Relaxed point defects in TaRu7 (P-6m2)

Each is one defect in a periodic cell, named by the atoms that it adds and removes. Nearby atoms may have rearranged, and its site needn't be the most stable one. Unless it was free, the lattice is the bulk crystal's, which may come from another functional.

Ge in place of one Ta atom (GeRu42Ta5), relaxed in r2SCAN:
48
Lattice="8.1999 4.7342 0 -8.1999 4.7342 0 2.7333 4.7342 8.6611" pbc="T T T"
Ge 0 0 0
Ru -4.138 2.389 0
Ru -1.334 2.372 0.007
Ru 4.138 2.389 0
Ru -5.479 4.703 0.007
Ta -2.733 4.734 0.008
Ru 0 4.691 0
Ru -1.387 7.128 0.007
Ru 2.729 3.111 2.15
Ru 1.33 5.549 2.15
Ru 4.141 5.542 2.15
Ru -0.001 3.167 2.176
Ru -6.832 5.526 2.17
Ru -4.139 5.543 2.162
Ru -1.33 5.547 2.162
Ru 6.831 5.523 2.17
Ru 5.469 7.846 2.162
Ru -2.742 7.884 2.176
Ru 0.002 7.888 2.17
Ru 2.743 7.886 2.176
Ru 1.355 2.374 4.331
Ta -2.733 4.734 4.331
Ru 0.005 4.706 4.339
Ta 2.733 4.734 4.264
Ru -4.078 7.12 4.339
Ru -1.389 7.12 4.322
Ru 1.378 7.108 4.331
Ru 4.073 7.111 4.339
Ru 6.861 7.111 4.322
Ru 2.728 9.44 4.322
Ru -2.733 9.455 4.331
Ta 0 9.468 4.397
Ru -1.327 5.543 6.499
Ru 1.366 5.526 6.491
Ru 4.102 5.523 6.491
Ru 0.004 7.845 6.511
Ru 5.464 7.846 6.499
Ru -5.468 7.888 6.491
Ru -2.724 7.884 6.485
Ru 2.734 7.901 6.485
Ru 8.19 7.886 6.485
Ru -1.408 10.276 6.511
Ru 1.403 10.284 6.511
Ru 4.063 10.282 6.499
Ru 4.067 7.106 8.655
Ru 8.212 9.437 8.655
Ta 5.467 9.468 8.653
Ru 4.121 11.862 8.655

Ge in place of one Ru atom (GeRu41Ta6), relaxed in r2SCAN:
48
Lattice="8.1999 4.7342 0 -8.1999 4.7342 0 2.7333 4.7342 8.6611" pbc="T T T"
Ge 1.389 2.354 0
Ta -2.726 4.73 0
Ru 0.001 4.7 0.004
Ru 5.475 4.696 0.002
Ru -4.059 7.115 0.006
Ru -1.404 7.097 0.004
Ta -0.019 9.427 0.003
Ru 2.731 3.107 2.196
Ru -0.011 3.163 2.224
Ru -4.144 5.543 2.162
Ru -1.327 5.542 2.17
Ru 1.324 5.547 2.164
Ru -6.794 5.551 2.193
Ru 4.14 5.552 2.157
Ru 6.791 5.555 2.18
Ru -0.001 7.841 2.161
Ru 5.466 7.848 2.17
Ru -2.735 7.892 2.168
Ru 2.729 7.892 2.161
Ta -2.733 4.743 4.321
Ru 0 4.707 4.343
Ta 2.74 4.73 4.331
Ru -4.077 7.125 4.336
Ru -1.393 7.116 4.331
Ru 1.39 7.115 4.318
Ru 4.067 7.123 4.324
Ru 6.853 7.125 4.338
Ru 9.531 7.119 4.337
Ru -2.742 9.437 4.325
Ru 2.723 9.439 4.323
Ta -0.007 9.464 4.34
Ru 2.722 7.896 6.437
Ru -1.325 5.549 6.5
Ru 1.325 5.548 6.497
Ru 4.141 5.55 6.465
Ru 0.004 7.847 6.491
Ru 5.462 7.843 6.468
Ru -2.735 7.891 6.493
Ru 8.196 7.893 6.5
Ru -1.405 10.285 6.499
Ru 1.403 10.279 6.491
Ru 4.051 10.278 6.481
Ru 2.728 12.575 6.504
Ru -1.382 7.136 8.657
Ru 1.397 7.117 8.658
Ru -2.725 9.426 8.655
Ta 5.493 9.506 8.658
Ru 4.137 11.847 8.659
